Relaxed point defects in Ca4Ta2O9 (P-3c1)

Each is one defect in a periodic cell, named by the atoms that it adds and removes. Nearby atoms may have rearranged, and its site needn't be the most stable one. Unless it was free, the lattice is the bulk crystal's, which may come from another functional.

One interstitial Li atom (Ca24LiO54Ta12, charge -3), loosely relaxed in r2SCAN:
91
Lattice="8.4358 4.8704 0 0 9.7409 0 0 0 14.736" pbc="T T T"
Ca 0.004 3.191 0.382
Ca 5.671 3.28 0.382
Ca 2.757 8.146 0.38
O 1.018 1.353 1.314
O 3.516 3.311 1.286
O 1.108 5.041 1.286
O 6.754 5.075 1.316
O 3.811 6.265 1.286
O 0.663 8.179 1.318
O 6.298 8.172 1.292
O 3.928 9.94 1.292
O 6.644 11.109 1.292
Ta 2.813 4.873 2.138
Ta 5.623 9.741 2.158
Ta 0.001 9.739 2.519
Ca 2.818 1.649 2.808
Ca 0.015 6.474 2.81
Ca 5.601 6.489 2.811
O 2.065 3.606 3.662
O 4.282 4.858 3.66
O 2.089 6.151 3.662
O 4.886 8.465 3.675
O 7.097 9.739 3.676
O 4.886 11.018 3.675
O 7.566 6.277 3.759
O 1.654 9.8 3.765
O 7.651 13.152 3.76
Ca 0.012 3.259 4.548
Ca 5.606 3.25 4.547
Ca 2.817 8.102 4.544
Ta -0.001 -0.001 5.118
Ta 2.811 4.871 5.205
Ta 5.623 9.74 5.207
O 3.793 3.471 6.049
O 1.107 4.719 6.049
O 3.533 6.423 6.047
O 0.694 1.628 6.068
O 6.674 4.66 6.064
O 1.06 8.32 6.061
O 6.657 8.393 6.076
O 3.939 9.517 6.076
O 6.272 11.31 6.076
Ca 5.685 6.483 6.993
Ca 2.771 11.316 6.993
Ca 8.412 11.422 6.992
Ca 0.022 3.188 7.744
Ca 5.663 3.294 7.742
Ca 2.75 8.126 7.741
O 2.163 3.3 8.659
O 4.496 5.093 8.66
O 1.777 6.217 8.659
O 7.374 6.289 8.674
O 4.901 8.188 8.687
O 7.327 9.892 8.686
O 1.76 9.951 8.671
O 4.641 11.14 8.686
O 7.739 12.982 8.668
Ta 2.812 4.87 9.528
Ta 5.623 9.739 9.531
Ta 0 9.74 9.615
Ca 5.618 6.509 10.19
Ca 2.829 11.361 10.189
Ca 8.423 11.35 10.188
O 0.781 1.459 10.975
O 6.782 4.814 10.972
O 0.87 8.332 10.975
O 3.549 3.593 11.06
O 1.337 4.87 11.06
O 3.548 6.146 11.059
O 6.347 8.46 11.073
O 4.154 9.753 11.074
O 6.369 11.006 11.074
Ca 2.836 8.122 11.925
Ca 8.419 8.136 11.929
Ca 5.616 12.964 11.929
Ta 0.001 0 12.215
Ta 2.811 4.871 12.578
Ta 5.623 9.741 12.597
O 1.791 3.503 13.444
O 4.506 4.673 13.444
O 2.136 6.439 13.443
O 7.776 6.427 13.427
O 4.625 8.347 13.448
O 1.681 9.537 13.418
O 7.327 9.573 13.45
O 4.917 11.301 13.45
O 7.417 13.263 13.424
Ca 5.674 6.469 14.356
Ca 2.762 11.333 14.354
Ca 8.431 11.424 14.357
Li 8.42 4.888 14.728

One interstitial Li atom (Ca24LiO54Ta12, charge -2, atomic moments summing to 0.8 μB), loosely relaxed in r2SCAN:
91
Lattice="8.4358 4.8704 0 0 9.7409 0 0 0 14.736" pbc="T T T"
Ca 0.006 3.217 0.36
Ca 5.645 3.267 0.36
Ca 2.783 8.128 0.359
O 1 1.336 1.318
O 3.496 3.298 1.288
O 1.106 5.063 1.288
O 6.777 5.067 1.321
O 3.831 6.252 1.289
O 0.659 8.204 1.322
O 6.307 8.168 1.303
O 3.919 9.932 1.304
O 6.642 11.122 1.306
Ta 2.811 4.872 2.137
Ta 5.623 9.741 2.156
Ta 0 9.74 2.43
Ca 2.824 1.644 2.825
Ca 0.01 6.472 2.827
Ca 5.6 6.495 2.828
O 2.059 3.605 3.661
O 4.284 4.853 3.659
O 2.091 6.155 3.661
O 4.881 8.467 3.679
O 7.097 9.734 3.677
O 4.89 11.019 3.68
O 7.594 6.206 3.769
O 1.577 9.806 3.771
O 7.7 13.214 3.77
Ca 5.615 3.247 4.539
Ca 0.004 3.253 4.54
Ca 2.814 8.111 4.537
Ta 2.812 4.871 5.204
Ta 8.435 4.871 5.229
Ta 5.622 9.74 5.213
O 3.816 3.483 6.046
O 1.107 4.694 6.045
O 3.511 6.435 6.044
O 0.692 1.605 6.081
O 6.698 4.668 6.08
O 1.042 8.338 6.079
O 6.656 8.384 6.072
O 3.931 9.522 6.072
O 6.281 11.314 6.07
Ca 5.649 6.505 7.018
Ca 2.808 11.336 7.018
Ca 8.411 11.38 7.017
Ca 0.018 3.19 7.771
Ca 5.662 3.29 7.77
Ca 2.753 8.129 7.768
O 7.361 6.282 8.649
O 1.758 9.968 8.645
O 7.753 12.977 8.644
O 2.168 3.301 8.658
O 4.494 5.099 8.658
O 1.773 6.214 8.658
O 4.9 8.189 8.696
O 7.327 9.891 8.694
O 4.642 11.141 8.694
Ta 2.812 4.871 9.532
Ta 5.624 9.74 9.545
Ta -0.001 0 9.59
Ca 5.621 6.502 10.197
Ca 2.82 11.362 10.195
Ca 8.428 11.359 10.195
O 0.756 1.469 10.945
O 6.786 4.787 10.942
O 0.891 8.352 10.946
O 3.545 3.592 11.063
O 1.337 4.875 11.061
O 3.552 6.144 11.062
O 6.338 8.457 11.083
O 4.153 9.764 11.086
O 6.377 11.002 11.084
Ca 2.838 8.121 11.922
Ca 8.419 8.141 11.924
Ca 5.613 12.962 11.925
Ta 0 0.001 12.185
Ta 2.811 4.871 12.577
Ta 5.622 9.741 12.602
O 1.79 3.501 13.444
O 4.508 4.673 13.445
O 2.135 6.441 13.444
O 7.782 6.421 13.421
O 1.669 9.536 13.416
O 7.421 13.274 13.421
O 4.619 8.352 13.459
O 7.325 9.566 13.461
O 4.925 11.304 13.462
Ca 5.677 6.475 14.339
Ca 2.767 11.328 14.337
Ca 8.424 11.421 14.339
Li 8.431 4.877 14.633

One interstitial Li atom (Ca56LiO126Ta28, charge +1), relaxed in r2SCAN:
211
Lattice="2.8119 14.6113 0 -11.2478 9.7409 0 -2.8119 4.8704 14.736" pbc="T T T"
Li -0.018 0.019 -0.001
Ca 0.016 3.26 0.373
Ca -8.435 8.102 0.375
Ca -2.812 8.119 0.362
Ca -5.623 12.994 0.361
Ca -0.019 12.995 0.373
Ca -8.432 17.855 0.363
Ca -2.818 17.857 0.362
O -2.12 3.285 1.303
O -4.518 5.065 1.302
O -1.783 6.25 1.302
O -4.944 8.163 1.308
O 0.684 8.169 1.306
O -7.342 9.935 1.311
O -1.709 9.943 1.309
O -10.272 11.05 1.323
O -4.604 11.122 1.308
O 1.025 11.134 1.309
O -7.773 13.026 1.297
O -2.133 13.03 1.306
O -10.146 14.815 1.306
O -4.517 14.815 1.307
O 1.192 14.802 1.319
O -7.408 15.986 1.309
O -1.77 15.979 1.296
O -4.947 17.906 1.309
O -7.33 19.701 1.297
O -4.594 20.864 1.307
O -7.792 22.852 1.322
Ta -2.809 4.87 2.145
Ta -5.625 9.74 2.155
Ta -0.001 9.744 2.153
Ta -8.438 14.612 2.154
Ta -2.812 14.611 2.153
Ta -5.624 19.485 2.153
Ta -8.435 24.35 2.395
Ca -5.621 6.495 2.869
Ca -0.003 6.497 2.868
Ca -8.419 11.374 2.859
Ca -2.812 11.364 2.872
Ca -5.625 16.236 2.874
Ca -0.015 16.245 2.854
Ca -8.436 21.086 2.858
O -1.336 4.857 3.674
O -3.538 6.145 3.668
O -6.368 8.468 3.686
O -0.736 8.476 3.677
O -4.158 9.741 3.676
O -6.361 11.017 3.683
O -0.727 11.028 3.682
O -9.181 13.328 3.678
O -3.543 13.342 3.681
O -6.968 14.6 3.676
O -1.327 14.608 3.679
O -9.174 15.878 3.681
O -3.538 15.889 3.672
O -6.373 18.218 3.673
O -0.738 18.208 3.671
O -9.776 19.484 3.68
O -4.161 19.488 3.68
O -6.363 20.771 3.679
O -9.764 9.808 3.801
O 2.009 15.856 3.803
O -9.114 23.032 3.803
Ca -8.43 8.117 4.527
Ca -2.812 8.12 4.484
Ca -11.249 12.988 4.519
Ca -5.618 12.987 4.497
Ca 0 12.988 4.527
Ca -8.443 17.853 4.496
Ca -2.816 17.865 4.487
Ta -2.811 4.872 5.199
Ta -5.621 9.744 5.211
Ta 0 9.748 5.209
Ta -8.433 14.604 5.208
Ta -2.812 14.615 5.207
Ta -5.635 19.481 5.207
Ta -8.43 24.348 5.363
O -2.126 6.452 6.039
O -4.591 8.366 6.049
O -1.711 9.55 6.049
O -2.136 16.197 6.049
O -4.61 18.098 6.048
O -1.711 19.289 6.041
O -1.787 3.497 6.057
O -7.32 9.535 6.074
O -10.564 11.329 6.134
O -4.938 11.322 6.059
O -7.405 13.229 6.058
O -1.783 13.243 6.064
O -10.139 14.401 6.057
O -4.518 14.417 6.055
O 1.102 14.392 6.138
O -7.758 16.183 6.056
O -10.22 18.11 6.054
O -7.339 19.279 6.057
O -10.573 21.06 6.073
O -4.957 21.058 6.06
O -7.391 22.969 6.141
Ca -5.635 6.503 6.974
Ca -8.407 11.362 7.032
Ca -2.809 11.373 7.01
Ca -11.239 16.241 6.975
Ca -5.633 16.231 7.01
Ca -0.012 16.239 6.995
Ca -8.445 21.086 7.033
Ca -2.803 8.138 7.705
Ca -11.236 12.985 7.744
Ca -5.615 12.992 7.728
Ca -8.439 17.851 7.728
Ca -2.841 17.861 7.706
Ca -0.009 12.982 7.764
Ca -5.613 22.72 7.764
O -3.857 6.255 8.596
O -12.35 14.831 8.601
O -0.684 17.894 8.604
O -6.29 8.165 8.678
O -0.675 8.163 8.666
O -9.537 9.934 8.697
O -3.908 9.945 8.681
O -6.637 11.125 8.69
O -1.028 11.113 8.684
O -9.111 13.026 8.689
O -3.49 13.04 8.683
O -6.73 14.806 8.683
O -1.109 14.822 8.681
O -9.465 15.98 8.674
O -3.843 15.995 8.68
O -6.31 17.902 8.679
O -9.537 19.673 8.689
O -3.928 19.688 8.664
O -6.657 20.857 8.689
O -9.121 22.771 8.698
O -9.46 25.726 8.681
Ta -2.819 4.876 9.375
Ta -5.613 9.742 9.531
Ta -8.435 14.608 9.531
Ta -2.815 14.619 9.53
Ta -11.248 19.475 9.529
Ta -5.626 19.479 9.527
Ta -8.436 24.351 9.538
Ca -2.805 11.37 10.243
Ca -11.248 16.235 10.211
Ca -5.63 16.237 10.241
Ca 0.001 16.235 10.219
Ca -2.817 21.106 10.211
Ca -8.431 11.358 10.25
Ca -8.437 21.103 10.254
O -2.134 6.19 10.935
O -13.255 13.366 10.935
O -1.482 19.415 10.936
O -4.885 8.453 11.059
O -7.087 9.736 11.058
O -1.473 9.738 11.058
O -10.509 11.015 11.066
O -4.875 11.006 11.066
O -7.71 13.335 11.066
O -2.074 13.346 11.057
O -9.92 14.616 11.059
O -4.28 14.624 11.063
O -7.705 15.882 11.057
O -2.066 15.896 11.06
O -10.521 18.196 11.056
O -4.887 18.207 11.055
O -7.09 19.483 11.062
O -10.513 20.748 11.061
O -4.88 20.756 11.052
O -7.71 23.078 11.07
O -9.912 24.366 11.064
Ca -2.812 8.136 11.882
Ca -11.23 12.978 11.884
Ca -5.622 12.988 11.864
Ca -8.436 17.86 11.866
Ca -2.829 17.851 11.879
Ca -11.245 22.727 11.87
Ca -5.627 22.729 11.869
Ta -2.808 4.869 12.343
Ta -5.624 9.739 12.585
Ta -8.436 14.613 12.585
Ta -2.809 14.613 12.584
Ta -11.247 19.479 12.585
Ta -5.623 19.484 12.583
Ta -8.439 24.353 12.593
O -3.453 6.368 13.42
O -6.655 8.361 13.431
O -3.918 9.522 13.442
O -6.301 11.319 13.429
O -9.478 13.245 13.442
O -3.839 13.238 13.429
O -12.438 14.421 13.418
O -6.731 14.409 13.431
O -1.102 14.41 13.432
O -9.115 16.194 13.432
O -3.475 16.199 13.441
O -12.274 18.09 13.43
O -6.644 18.102 13.43
O -0.976 18.176 13.416
O -9.54 19.281 13.429
O -3.906 19.29 13.427
O -11.932 21.055 13.432
O -6.304 21.061 13.43
O -9.465 22.974 13.436
O -6.731 24.158 13.436
O -9.128 25.938 13.434
Ca -8.431 11.367 14.376
Ca -2.816 11.37 14.374
Ca -11.229 16.229 14.366
Ca -5.625 16.23 14.377
Ca -8.436 21.105 14.377
Ca -2.816 21.124 14.361
Ca -11.264 25.966 14.366

One interstitial Li atom (Ca56LiO126Ta28, atomic moments summing to 0.8 μB), relaxed in r2SCAN:
211
Lattice="2.8119 14.6113 0 -11.2478 9.7409 0 -2.8119 4.8704 14.736" pbc="T T T"
Li -0.017 0.018 0
Ca 0.014 3.235 0.377
Ca -8.456 8.115 0.378
Ca -2.813 8.118 0.358
Ca -5.63 12.987 0.354
Ca 0.004 13.007 0.376
Ca -8.435 17.864 0.356
Ca -2.809 17.854 0.355
O -2.128 3.293 1.297
O -4.521 5.068 1.302
O -1.786 6.253 1.306
O -4.939 8.163 1.312
O 0.683 8.165 1.307
O -7.332 9.936 1.305
O -1.711 9.937 1.312
O -10.261 11.055 1.316
O -4.601 11.122 1.308
O 1.022 11.124 1.302
O -7.767 13.038 1.294
O -2.13 13.03 1.307
O -10.147 14.812 1.307
O -4.523 14.807 1.306
O 1.182 14.81 1.313
O -7.413 15.995 1.308
O -1.784 15.978 1.293
O -4.938 17.905 1.308
O -7.323 19.689 1.293
O -4.596 20.866 1.308
O -7.792 22.839 1.317
Ta -2.812 4.871 2.147
Ta -5.624 9.741 2.156
Ta -0.001 9.742 2.154
Ta -8.439 14.615 2.152
Ta -2.815 14.608 2.151
Ta -5.62 19.484 2.151
Ta -8.435 24.35 2.423
Ca -8.423 11.377 2.843
Ca -0.017 16.241 2.839
Ca -8.432 21.086 2.842
Ca -5.624 6.495 2.871
Ca -0.004 6.494 2.87
Ca -2.81 11.365 2.873
Ca -5.625 16.236 2.87
O -1.338 4.858 3.673
O -3.542 6.148 3.668
O -6.366 8.469 3.686
O -0.737 8.47 3.678
O -4.154 9.741 3.679
O -6.359 11.017 3.681
O -0.728 11.024 3.683
O -9.18 13.335 3.676
O -3.549 13.338 3.68
O -6.967 14.604 3.675
O -1.334 14.604 3.678
O -9.173 15.884 3.681
O -3.543 15.886 3.672
O -6.367 18.214 3.673
O -0.74 18.209 3.668
O -9.777 19.481 3.678
O -4.155 19.483 3.68
O -6.357 20.766 3.677
O -9.726 9.821 3.809
O 1.978 15.883 3.811
O -9.122 22.992 3.81
Ca -8.435 8.119 4.531
Ca -2.812 8.119 4.488
Ca -11.249 12.984 4.525
Ca -5.623 12.988 4.497
Ca 0.004 12.989 4.531
Ca -8.439 17.858 4.495
Ca -2.813 17.86 4.49
Ta -2.811 4.871 5.2
Ta -5.623 9.744 5.212
Ta -0.001 9.745 5.21
Ta -8.434 14.607 5.208
Ta -2.813 14.612 5.207
Ta -5.63 19.481 5.206
Ta -8.432 24.349 5.321
O -2.127 6.453 6.036
O -2.136 16.191 6.049
O -4.606 18.098 6.048
O -1.713 19.29 6.036
O -1.788 3.502 6.058
O -4.591 8.367 6.05
O -7.316 9.535 6.079
O -1.71 9.545 6.051
O -10.574 11.336 6.136
O -4.938 11.322 6.058
O -7.409 13.229 6.057
O -1.791 13.236 6.063
O -10.137 14.409 6.057
O -4.521 14.417 6.054
O 1.099 14.384 6.138
O -7.753 16.186 6.053
O -10.219 18.106 6.051
O -7.335 19.283 6.055
O -10.579 21.054 6.077
O -4.949 21.055 6.059
O -7.384 22.972 6.141
Ca -5.629 6.502 6.981
Ca -8.428 11.36 7.022
Ca -2.81 11.365 7.013
Ca -11.243 16.238 6.981
Ca -5.627 16.234 7.011
Ca -0.001 16.233 6.989
Ca -8.441 21.102 7.02
Ca -2.806 8.121 7.715
Ca -11.246 12.989 7.747
Ca -5.621 12.989 7.725
Ca -8.438 17.859 7.723
Ca -2.82 17.863 7.714
Ca -0.005 12.985 7.755
Ca -5.619 22.721 7.754
O -3.863 6.251 8.596
O -12.347 14.839 8.599
O -0.674 17.887 8.601
O -6.299 8.168 8.677
O -0.67 8.169 8.659
O -9.534 9.933 8.701
O -3.913 9.941 8.682
O -6.642 11.125 8.688
O -1.03 11.117 8.685
O -9.112 13.032 8.687
O -3.496 13.037 8.684
O -6.727 14.806 8.683
O -1.111 14.814 8.68
O -9.457 15.988 8.673
O -3.839 15.994 8.679
O -6.311 17.901 8.679
O -9.538 19.678 8.685
O -3.932 19.688 8.658
O -6.657 20.856 8.686
O -9.121 22.77 8.701
O -9.46 25.72 8.679
Ta -2.816 4.874 9.415
Ta -5.618 9.741 9.53
Ta -8.435 14.612 9.529
Ta -2.815 14.616 9.529
Ta -11.248 19.478 9.526
Ta -5.625 19.479 9.524
Ta -8.437 24.351 9.537
Ca -8.435 11.364 10.246
Ca -2.809 11.365 10.242
Ca -11.251 16.234 10.205
Ca -5.625 16.236 10.239
Ca 0.001 16.238 10.211
Ca -8.437 21.104 10.248
Ca -2.813 21.104 10.205
O -2.126 6.229 10.927
O -13.226 13.339 10.926
O -1.52 19.402 10.929
O -4.891 8.457 11.06
O -7.093 9.74 11.056
O -1.472 9.741 11.058
O -10.508 11.013 11.068
O -4.881 11.009 11.063
O -7.705 13.337 11.064
O -2.076 13.339 11.055
O -9.913 14.619 11.058
O -4.281 14.619 11.061
O -7.699 15.885 11.055
O -2.068 15.889 11.06
O -10.52 18.199 11.054
O -4.889 18.206 11.055
O -7.094 19.482 11.057
O -10.512 20.753 11.057
O -4.882 20.755 11.05
O -7.707 23.075 11.068
O -9.911 24.365 11.063
Ca -2.816 8.135 11.895
Ca -11.229 12.982 11.896
Ca -5.623 12.988 11.866
Ca -2.826 17.847 11.893
Ca -8.439 17.859 11.863
Ca -11.245 22.73 11.866
Ca -5.625 22.728 11.865
Ta -2.809 4.87 12.314
Ta -5.628 9.74 12.585
Ta -8.434 14.616 12.585
Ta -2.809 14.609 12.584
Ta -11.248 19.482 12.582
Ta -5.625 19.482 12.58
Ta -8.437 24.353 12.589
O -3.454 6.381 13.425
O -6.653 8.358 13.428
O -3.926 9.534 13.443
O -6.311 11.319 13.427
O -9.464 13.245 13.443
O -3.836 13.229 13.428
O -12.427 14.414 13.421
O -6.726 14.417 13.429
O -1.1 14.413 13.429
O -9.119 16.194 13.428
O -3.482 16.186 13.442
O -12.271 18.1 13.434
O -6.648 18.101 13.427
O -0.988 18.17 13.422
O -9.538 19.287 13.424
O -3.916 19.288 13.431
O -11.932 21.059 13.429
O -6.309 21.06 13.424
O -9.462 22.969 13.43
O -6.728 24.156 13.433
O -9.121 25.931 13.438
Ca -8.44 11.37 14.382
Ca -2.813 11.36 14.38
Ca -11.253 16.217 14.361
Ca -5.619 16.236 14.382
Ca -8.436 21.106 14.378
Ca -2.795 21.111 14.357
Ca -11.262 25.991 14.361

One interstitial Fe atom (Ca24FeO54Ta12, charge +4, atomic moments summing to 2 μB), loosely relaxed in r2SCAN:
91
Lattice="8.4358 4.8704 0 0 9.7409 0 0 0 14.736" pbc="T T T"
Fe 8.435 4.871 -0.001
Ca 5.557 3.215 0.405
Ca 0.004 3.32 0.405
Ca 2.873 8.077 0.404
O 0.931 1.208 1.148
O 6.922 5.074 1.146
O 0.579 8.329 1.148
O 3.415 3.262 1.261
O 1.116 5.151 1.261
O 3.902 6.197 1.262
O 6.287 8.141 1.307
O 3.905 9.964 1.307
O 6.675 11.117 1.307
Ta 2.811 4.87 2.128
Ta 5.623 9.741 2.145
Ta 8.434 4.87 2.535
Ca 5.537 6.553 2.873
Ca 8.427 11.262 2.872
Ca 2.903 11.408 2.872
O 2.023 3.615 3.619
O 4.292 4.817 3.62
O 2.118 6.182 3.619
O 7.604 6.118 3.748
O 4.848 8.494 3.667
O 7.09 9.694 3.666
O 1.493 9.838 3.749
O 4.929 11.036 3.667
O 7.77 13.268 3.747
Ca 2.826 8.118 4.541
Ca 8.427 8.131 4.541
Ca 5.615 12.975 4.542
Ta 2.811 4.871 5.173
Ta 5.623 9.741 5.215
Ta -0.001 0.001 5.422
O 3.833 3.502 6.023
O 1.112 4.671 6.021
O 3.487 6.442 6.021
O 0.682 1.584 6.127
O 6.723 4.67 6.127
O 1.028 8.36 6.129
O 6.655 8.374 6.064
O 3.922 9.53 6.063
O 6.291 11.319 6.063
Ca 5.585 6.534 6.995
Ca 8.419 11.312 6.995
Ca 2.865 11.378 6.995
Ca 5.57 3.234 7.743
Ca 0.015 3.3 7.742
Ca 2.849 8.078 7.743
O 7.406 6.252 8.606
O 1.711 9.943 8.608
O 7.753 13.029 8.609
O 2.143 3.293 8.673
O 4.511 5.081 8.672
O 1.779 6.237 8.672
O 4.947 8.17 8.714
O 7.321 9.941 8.714
O 4.601 11.11 8.713
Ta 8.435 4.871 9.316
Ta 2.811 4.871 9.522
Ta 5.623 9.741 9.564
Ca 2.819 1.637 10.194
Ca 0.007 6.481 10.194
Ca 5.608 6.493 10.194
O 0.665 1.344 10.988
O 6.94 4.774 10.986
O 0.831 8.493 10.987
O 3.505 3.575 11.069
O 1.344 4.918 11.07
O 3.586 6.118 11.069
O 6.317 8.43 11.116
O 4.142 9.795 11.116
O 6.412 10.997 11.116
Ca 5.531 3.203 11.864
Ca 0.007 3.351 11.863
Ca 2.898 8.059 11.863
Ta 0.001 0 12.198
Ta 2.812 4.87 12.59
Ta 5.624 9.741 12.607
O 1.759 3.495 13.428
O 4.53 4.647 13.429
O 2.148 6.47 13.429
O 4.532 8.415 13.474
O 7.318 9.46 13.475
O 5.02 11.349 13.474
O 7.856 6.282 13.587
O 1.512 9.537 13.588
O 7.503 13.403 13.586
Ca 5.562 6.535 14.33
Ca 8.431 11.291 14.328
Ca 2.877 11.396 14.329

One interstitial Fe atom (Ca24FeO54Ta12, atomic moments summing to 2 μB), loosely relaxed in r2SCAN:
91
Lattice="8.4358 4.8704 0 0 9.7409 0 0 0 14.736" pbc="T T T"
Fe 0.726 0.444 0.101
Ca 2.927 8.122 0.335
Ca 5.705 12.968 0.345
Ca 8.426 8.242 0.378
O 0.719 8.325 1.233
O 3.517 3.301 1.284
O 1.151 5.132 1.291
O 3.857 6.256 1.311
O 6.264 8.176 1.308
O 3.933 10.012 1.261
O 6.707 11.111 1.286
O 6.556 4.999 1.488
O 0.723 1.661 1.647
Ta 5.626 9.778 2.144
Ta 2.844 4.872 2.155
Ta 8.285 4.895 2.335
Ca 2.789 1.631 2.837
Ca 0.027 6.484 2.846
Ca 5.548 6.552 2.922
O 2.082 3.611 3.671
O 4.276 4.874 3.694
O 2.092 6.166 3.679
O 4.826 8.531 3.66
O 7.098 9.729 3.658
O 4.9 11.053 3.657
O 1.428 9.814 3.777
O 7.752 13.248 3.788
O 7.519 6.085 3.887
Ca -0.001 3.208 4.461
Ca 5.629 3.265 4.505
Ca 2.774 8.144 4.519
Ta 2.808 4.874 5.208
Ta 5.619 9.745 5.196
Ta 8.433 14.603 5.321
O 1.091 4.665 6.035
O 6.64 8.361 6.031
O 0.677 1.585 6.119
O 3.83 3.495 6.057
O 3.504 6.452 6.051
O 1.052 8.354 6.132
O 3.923 9.542 6.059
O 6.295 11.313 6.051
O 6.733 4.611 6.157
Ca 5.636 6.483 6.996
Ca 2.829 11.358 7.001
Ca 8.432 11.35 6.992
Ca 0.016 3.244 7.716
Ca 2.833 8.095 7.737
Ca 5.633 12.968 7.734
O 7.354 9.936 8.634
O 2.152 3.262 8.668
O 4.542 5.049 8.673
O 1.81 6.212 8.661
O 7.442 6.24 8.676
O 4.974 8.138 8.665
O 1.727 9.919 8.679
O 4.612 11.091 8.653
O 7.762 13.021 8.695
Ta 2.834 4.837 9.513
Ta 0.02 9.728 9.52
Ta 5.655 9.729 9.491
Ca 0.035 6.456 10.217
Ca 5.654 6.487 10.218
Ca 2.844 11.328 10.219
O 3.571 3.557 11.045
O 1.376 4.845 11.045
O 3.587 6.114 11.035
O 0.787 8.413 11.024
O 6.445 8.446 11.021
O 4.206 9.707 11.028
O 6.394 10.988 10.996
O 0.786 1.236 11.069
O 6.984 4.885 11.057
Ca 2.875 8.09 11.837
Ca 5.663 12.958 11.81
Ca 0.072 3.198 11.889
Ta 0.044 9.639 12.533
Ta 5.71 9.695 12.534
Ta 2.866 4.871 12.563
O 7.421 13.116 13.336
O 1.826 3.514 13.424
O 4.565 4.628 13.422
O 2.202 6.448 13.413
O 4.703 8.31 13.394
O 1.855 9.471 13.391
O 7.413 9.547 13.391
O 5.068 11.291 13.373
O 7.882 6.395 13.577
Ca 0.08 6.512 14.35
Ca 3.039 11.493 14.254
Ca 5.681 6.447 14.425

One interstitial Fe atom (Ca24FeO54Ta12, charge -2), loosely relaxed in r2SCAN:
91
Lattice="8.4358 4.8704 0 0 9.7409 0 0 0 14.736" pbc="T T T"
Ca 0.01 3.219 0.199
Fe 0.987 10.199 0.234
Ca 5.702 12.928 0.344
Ca 2.892 8.194 0.395
O 3.512 3.279 1.265
O 1.126 5.013 1.302
O 0.689 8.085 1.336
O 6.288 8.127 1.305
O 4.036 10.008 1.255
O 6.722 11.076 1.297
O 3.806 6.243 1.353
O 6.537 4.908 1.515
O 0.606 1.629 1.639
Ta 5.677 9.725 2.147
Ta 2.815 4.823 2.151
Ta 8.318 14.535 2.273
Ca 2.78 11.305 2.74
Ca 0.035 6.437 2.854
Ca 5.574 6.488 2.9
O 2.115 3.541 3.685
O 4.28 4.84 3.713
O 2.084 6.11 3.705
O 4.847 8.473 3.675
O 7.11 9.698 3.695
O 4.894 11.007 3.677
O 1.436 9.777 3.762
O 7.524 6.028 3.902
O 7.769 13.179 3.855
Ca 0.015 3.154 4.433
Ca 2.776 8.108 4.513
Ca 5.633 12.968 4.508
Ta 2.827 4.844 5.211
Ta 5.62 9.719 5.198
Ta 8.424 14.577 5.303
O 1.098 4.637 6.029
O 6.651 8.336 6.038
O 0.683 1.566 6.112
O 3.849 3.473 6.083
O 3.514 6.424 6.057
O 1.078 8.346 6.139
O 3.921 9.516 6.063
O 6.294 11.286 6.067
O 6.734 4.596 6.182
Ca 0.014 6.48 6.977
Ca 5.647 6.479 7.023
Ca 2.824 11.344 7.003
Ca 0.015 3.229 7.703
Ca 2.818 8.13 7.754
Ca 5.661 12.982 7.763
O 1.813 6.239 8.634
O 4.977 8.163 8.646
O 7.364 9.959 8.61
O 4.602 11.118 8.625
O 2.156 3.293 8.653
O 4.561 5.085 8.666
O 7.476 6.278 8.732
O 1.743 9.938 8.734
O 7.804 13.043 8.701
Ta 2.843 4.87 9.494
Ta 5.66 9.759 9.467
Ta 0.021 9.728 9.635
Ca 0.037 6.508 10.223
Ca 2.858 11.367 10.218
Ca 5.67 6.527 10.262
O 6.371 11.054 10.946
O 3.613 3.613 11.009
O 1.388 4.883 10.988
O 6.975 4.91 11.025
O 3.568 6.184 11.011
O 6.443 8.523 10.96
O 4.199 9.731 11.003
O 0.727 8.45 11.111
O 0.854 1.257 11.155
Ca 0.049 3.246 11.804
Ca 5.722 13.019 11.849
Ca 2.825 8.157 11.866
Ta 2.868 4.924 12.531
Ta 5.708 9.726 12.515
Ta 0.04 0.112 12.769
O 7.435 6.594 13.219
O 1.794 3.588 13.34
O 7.425 9.622 13.326
O 5.083 11.322 13.346
O 4.528 4.624 13.426
O 2.216 6.474 13.42
O 4.699 8.362 13.381
O 7.41 13.215 13.433
O 1.882 9.453 13.457
Ca 2.989 1.789 14.148
Ca 0.089 6.543 14.373
Ca 5.585 6.453 14.427
